Relaxed structures from a DFT study of the ligand transfer F* + BCl3 → Cl* + BFCl2, which hands Cl to a top Ga atom (originally bonded to 3 F and 2 O; already with 1 Cl in place of as many F) on fluorinated β-Ga2O3(010), with 11.6 F per nm²

They can include metastable forms and reference structures, such as a clean host or a free molecule. Learned potentials proposed many of the starting structures, and made any amorphous part.

A slab (BCl4F31Ga48O56), relaxed in r2SCAN+rVV10 with the first 48 atoms held:
140
Lattice="11.595 0 0 -2.9132 11.8541 0 0 0 27.5" pbc="T T F"
F 0.421 1.846 6.002
F 6.207 1.847 6.006
F 2.45 10.017 6.001
F 8.243 10.016 6
F 1.438 5.93 6.186
F 7.235 5.929 6.186
F 4.337 5.929 6.371
F 10.134 5.93 6.371
Ga 0.072 5.023 7.224
Ga 5.868 5.022 7.224
Ga 2.802 6.839 7.224
Ga 8.6 6.838 7.224
F 1.545 0.019 7.572
F 7.342 0.02 7.572
Ga 1.18 1.976 7.566
Ga 6.975 1.976 7.567
O 1.456 3.825 7.609
F 4.438 3.794 7.647
O 7.253 3.825 7.608
F 10.237 3.793 7.646
O 1.418 8.035 7.608
O 7.216 8.034 7.609
F -1.565 8.067 7.646
F 4.232 8.066 7.645
Ga 1.692 9.885 7.566
Ga 7.489 9.884 7.566
F 1.327 11.842 7.574
F 7.126 11.844 7.573
O 0.003 5.939 8.832
O 2.871 5.923 8.832
O 5.801 5.938 8.832
O 8.669 5.922 8.832
O 2.711 2.022 8.922
O 8.508 2.022 8.923
Ga 2.882 4.02 8.894
Ga 8.68 4.019 8.893
Ga -0.009 7.841 8.893
Ga 5.79 7.84 8.894
O 0.161 9.838 8.921
O 5.959 9.839 8.92
Ga 4.268 1.071 9.055
Ga 10.066 1.071 9.054
O 0.104 1.823 9.086
O 5.9 1.823 9.087
O 2.77 10.037 9.085
O 8.567 10.038 9.085
Ga -1.396 10.79 9.053
Ga 4.402 10.79 9.053
Ga -0.038 4.844 10.314
Ga 5.764 4.846 10.319
Ga 2.908 7.019 10.315
Ga 8.715 7.009 10.323
O 4.158 3.968 10.377
O 9.953 3.962 10.372
O -1.283 7.903 10.373
O 4.52 7.889 10.375
O 7.329 3.834 10.474
O 1.541 3.851 10.466
O 1.341 8.027 10.468
O 7.137 8.005 10.465
O 4.265 0.082 10.614
O 10.063 0.056 10.583
Ga 7.126 1.845 10.576
Ga 1.347 1.861 10.555
Ga 1.532 10.023 10.566
Ga 7.329 10.001 10.556
O -1.389 11.806 10.579
O 4.408 11.791 10.596
O 0.054 5.889 11.837
Ga 2.987 4.085 11.888
Ga 8.77 4.058 11.886
O 5.858 5.847 11.871
O 2.808 6.002 11.858
O 8.605 5.973 11.854
Ga -0.102 7.806 11.889
Ga 5.708 7.768 11.883
O 2.792 2.088 11.993
O 8.583 2.072 11.989
O 0.089 9.794 11.989
O 5.891 9.772 11.986
Ga 10.159 1.076 12.122
O 5.97 1.936 12.116
O 0.166 1.963 12.066
O 2.691 9.939 12.085
O 8.515 9.887 12.062
Ga -1.486 10.783 12.115
Ga 4.318 10.775 12.148
Ga 4.356 1.066 12.199
O 4.173 4.14 13.418
O 10.005 4.109 13.36
Ga 5.834 4.826 13.402
Ga 0.018 4.895 13.369
Ga 8.624 6.972 13.393
Ga 2.825 7.051 13.366
O -1.342 7.729 13.367
O 4.477 7.745 13.351
Ga 1.443 1.91 13.536
O 1.571 3.94 13.473
O 7.398 3.887 13.55
O 7.076 7.931 13.501
O 1.255 7.96 13.512
Ga 7.252 9.933 13.542
O 1.469 0.012 13.604
Ga 7.25 1.878 13.592
Ga 1.443 9.989 13.595
O 7.239 11.839 13.608
O 4.328 0.043 13.749
O 4.387 11.827 13.667
F 3.031 9.665 14.706
F -0.087 2.158 14.796
O 2.851 2.176 14.831
O 0.008 9.747 14.85
F 8.795 9.692 14.792
F 5.73 2.083 14.874
O 8.691 2.092 14.851
Ga 8.94 3.939 14.886
Ga 2.948 4.034 14.859
F 0.12 5.94 14.869
F 5.948 5.941 14.863
F 8.602 5.904 14.884
F 2.838 5.981 14.873
Ga -0.259 7.904 14.878
Ga 5.558 7.867 14.867
O 5.88 9.699 14.868
Ga 10.107 0.913 15.215
Ga -1.396 10.931 15.204
Ga 4.531 10.879 15.266
Ga 4.189 1.007 15.392
F 0.029 0 16.058
F 2.757 0.004 16.276
F 4.437 4.286 16.256
F 5.98 11.817 16.276
F 9.73 4.085 16.438
F 4.764 7.717 16.419
F -0.988 7.741 16.454
Cl 2.994 11.618 16.716
Cl 1.928 4.166 17.004
B 3.796 3.943 17.495
Cl 4.143 2.123 17.74
Cl 4.267 4.939 18.864

A slab (Cl2F30Ga48O56), relaxed in r2SCAN+rVV10 with the first 48 atoms held:
136
Lattice="11.595 0 0 -2.9132 11.8541 0 0 0 27.5" pbc="T T F"
F 0.421 1.846 6.002
F 6.207 1.847 6.006
F 2.45 10.017 6.001
F 8.243 10.016 6
F 1.438 5.93 6.186
F 7.235 5.929 6.186
F 4.337 5.929 6.371
F 10.134 5.93 6.371
Ga 0.072 5.023 7.224
Ga 5.868 5.022 7.224
Ga 2.802 6.839 7.224
Ga 8.6 6.838 7.224
F 1.545 0.019 7.572
F 7.342 0.02 7.572
Ga 1.18 1.976 7.566
Ga 6.975 1.976 7.567
O 1.456 3.825 7.609
F 4.438 3.794 7.647
O 7.253 3.825 7.608
F 10.237 3.793 7.646
O 1.418 8.035 7.608
O 7.216 8.034 7.609
F -1.565 8.067 7.646
F 4.232 8.066 7.645
Ga 1.692 9.885 7.566
Ga 7.489 9.884 7.566
F 1.327 11.842 7.574
F 7.126 11.844 7.573
O 0.003 5.939 8.832
O 2.871 5.923 8.832
O 5.801 5.938 8.832
O 8.669 5.922 8.832
O 2.711 2.022 8.922
O 8.508 2.022 8.923
Ga 2.882 4.02 8.894
Ga 8.68 4.019 8.893
Ga -0.009 7.841 8.893
Ga 5.79 7.84 8.894
O 0.161 9.838 8.921
O 5.959 9.839 8.92
Ga 4.268 1.071 9.055
Ga 10.066 1.071 9.054
O 0.104 1.823 9.086
O 5.9 1.823 9.087
O 2.77 10.037 9.085
O 8.567 10.038 9.085
Ga -1.396 10.79 9.053
Ga 4.402 10.79 9.053
Ga 5.763 4.847 10.322
Ga -0.035 4.851 10.324
Ga 2.908 7.012 10.321
Ga 8.707 7.009 10.323
O 4.156 3.972 10.38
O 9.956 3.969 10.373
O -1.285 7.893 10.373
O 4.514 7.89 10.374
O 7.335 3.844 10.471
O 1.539 3.852 10.47
O 1.337 8.017 10.471
O 7.132 8.009 10.468
O 4.263 0.067 10.596
O 10.063 0.058 10.585
Ga 1.345 1.861 10.556
Ga 7.138 1.852 10.563
Ga 1.533 10.009 10.563
Ga 7.328 10.001 10.558
O -1.392 11.803 10.584
O 4.409 11.793 10.594
Ga 2.983 4.082 11.9
Ga 8.784 4.07 11.891
O 0.063 5.878 11.862
O 5.861 5.864 11.867
O 2.809 5.995 11.865
O 8.607 5.983 11.861
Ga -0.112 7.792 11.891
Ga 5.689 7.779 11.89
O 2.791 2.088 11.983
O 8.588 2.08 11.984
O 0.085 9.781 11.984
O 5.883 9.774 11.988
Ga 4.361 1.08 12.148
Ga 10.16 1.079 12.124
O 5.974 1.945 12.084
O 0.165 1.97 12.069
O 2.698 9.915 12.083
O 8.506 9.891 12.07
Ga -1.488 10.779 12.122
Ga 4.311 10.778 12.144
O 4.214 4.122 13.39
O 10.022 4.114 13.367
Ga 5.856 4.85 13.399
Ga 0.056 4.874 13.399
Ga 2.814 7.014 13.394
Ga 8.619 6.988 13.398
O 4.453 7.749 13.366
O -1.35 7.751 13.366
Ga 1.434 1.919 13.541
O 1.614 3.926 13.528
O 7.413 3.902 13.535
O 7.061 7.938 13.52
O 1.257 7.961 13.532
Ga 7.238 9.941 13.549
O 1.452 0.012 13.609
Ga 7.247 1.899 13.567
Ga 1.43 9.96 13.571
O 7.22 11.846 13.612
O 4.32 0.009 13.659
O 4.36 11.848 13.655
O 2.836 2.126 14.825
F 5.681 2.112 14.772
O 8.674 2.099 14.846
F -0.106 2.157 14.8
F 3.003 9.739 14.779
F 8.78 9.705 14.801
Ga 8.945 3.948 14.884
Ga 3.131 3.972 14.91
F 2.776 5.937 14.878
F 5.903 5.939 14.879
F 8.586 5.91 14.881
F 0.085 5.954 14.881
Ga -0.274 7.915 14.885
Ga 5.54 7.884 14.878
O 5.843 9.726 14.858
O 0.002 9.763 14.851
Ga 10.084 0.92 15.218
Ga -1.406 10.945 15.217
Ga 4.182 0.942 15.263
Ga 4.496 10.921 15.259
F 0 0.004 16.068
F 2.766 0.034 16.281
F 5.914 11.833 16.281
F -1.035 7.778 16.448
F 4.76 7.762 16.436
F 9.698 4.084 16.451
Cl 5.8 0.001 16.694
Cl 3.988 4.053 16.869
